Relaxed point defects in ZrHfO4 (P21/c)

Each is one defect in a periodic cell, named by the atoms that it adds and removes. Nearby atoms may have rearranged, and its site needn't be the most stable one. Unless it was free, the lattice is the bulk crystal's, which may come from another functional.

One O vacancy (Hf16O63Zr16), relaxed in r2SCAN:
95
Lattice="-1.7365 0 10.4826 -9.4008 0 -5.2377 2.6047 -10.4065 -15.7239" pbc="T T T"
O -6.993 -9.157 -18.227
O -4.591 -9.541 -16.524
O -7.43 -9.08 -15.616
O -2.279 -9.07 -15.607
Hf -3.854 -10.189 -14.624
Zr 1.266 -10.203 -14.622
Zr -6.764 -7.579 -14.206
O -5.017 -8.695 -13.888
O 0.087 -8.671 -13.929
O -7.865 -9.116 -12.986
O -2.703 -9.147 -12.984
O -6.027 -6.952 -12.281
Hf -4.294 -8.03 -12.013
Zr 0.834 -8.031 -12.006
Zr -7.179 -5.425 -11.588
O -5.467 -9.531 -11.276
O -0.355 -9.547 -11.312
O -3.643 -6.549 -10.593
O -8.298 -9.075 -10.359
O -3.152 -9.069 -10.367
O -8.297 -3.862 -10.367
O -1.326 -6.082 -9.673
O -6.437 -6.077 -9.641
Hf -4.717 -10.191 -9.385
Zr 0.398 -10.185 -9.39
Hf -4.718 -4.989 -9.387
Zr -7.619 -7.592 -8.961
Hf -2.51 -7.585 -8.958
O -5.897 -8.691 -8.656
O -0.784 -8.662 -8.69
O -5.893 -3.477 -8.669
O -4.079 -6.471 -7.971
O -3.579 -9.15 -7.744
O -8.727 -3.942 -7.745
O -3.584 -3.948 -7.746
O -1.754 -6.919 -7.068
O -6.882 -6.956 -7.028
Hf -5.155 -8.031 -6.762
Zr -0.048 -8.039 -6.756
Hf -5.156 -2.822 -6.769
Zr -8.056 -5.424 -6.332
Hf -2.946 -5.427 -6.334
O -1.219 -9.566 -6.067
O -6.326 -4.336 -6.05
O -1.228 -4.342 -6.064
O -4.513 -6.55 -5.352
O 0.639 -6.538 -5.416
O -9.154 -3.865 -5.127
O -4.015 -3.865 -5.127
O -7.303 -6.065 -4.418
O -2.196 -6.088 -4.441
O -7.313 -0.867 -4.413
Zr -0.469 -4.984 -4.151
Hf -5.582 -4.99 -4.146
Hf -3.375 -7.592 -3.709
Zr -8.485 -2.389 -3.72
Hf -3.376 -2.385 -3.715
O -1.648 -3.461 -3.454
O -6.759 -3.482 -3.426
O -4.947 -6.467 -2.731
O 0.201 -6.473 -2.743
O -4.95 -1.264 -2.733
O -9.628 -4.013 -2.517
O -4.444 -3.947 -2.506
O -2.631 -6.935 -1.815
O -7.753 -1.764 -1.789
O -2.64 -1.737 -1.814
Hf -6.016 -2.828 -1.523
Zr -0.903 -2.821 -1.526
Hf -3.806 -5.427 -1.09
Zr -8.93 -0.226 -1.093
Hf -3.817 -0.228 -1.091
O -2.075 -4.355 -0.841
O -7.172 -4.341 -0.806
O -0.247 -6.548 -0.076
O -5.385 -1.35 -0.112
O -0.236 -1.341 -0.117
O -4.873 -3.868 0.118
O -8.182 -0.865 0.829
O -3.076 -0.877 0.809
Zr -1.327 -4.984 1.092
Zr -9.365 -2.387 1.523
Hf -4.247 -2.388 1.53
O -2.525 -3.458 1.793
O -5.82 -1.263 2.512
O -0.668 -1.286 2.503
O -3.509 -1.732 3.432
O -8.617 -1.742 3.451
Zr -1.781 -2.828 3.715
Zr -9.8 -0.213 4.144
Hf -4.683 -0.221 4.15
O -6.255 -1.345 5.131
O -1.109 -1.341 5.123
O -3.943 -0.872 6.05
O -1.537 -1.253 7.746
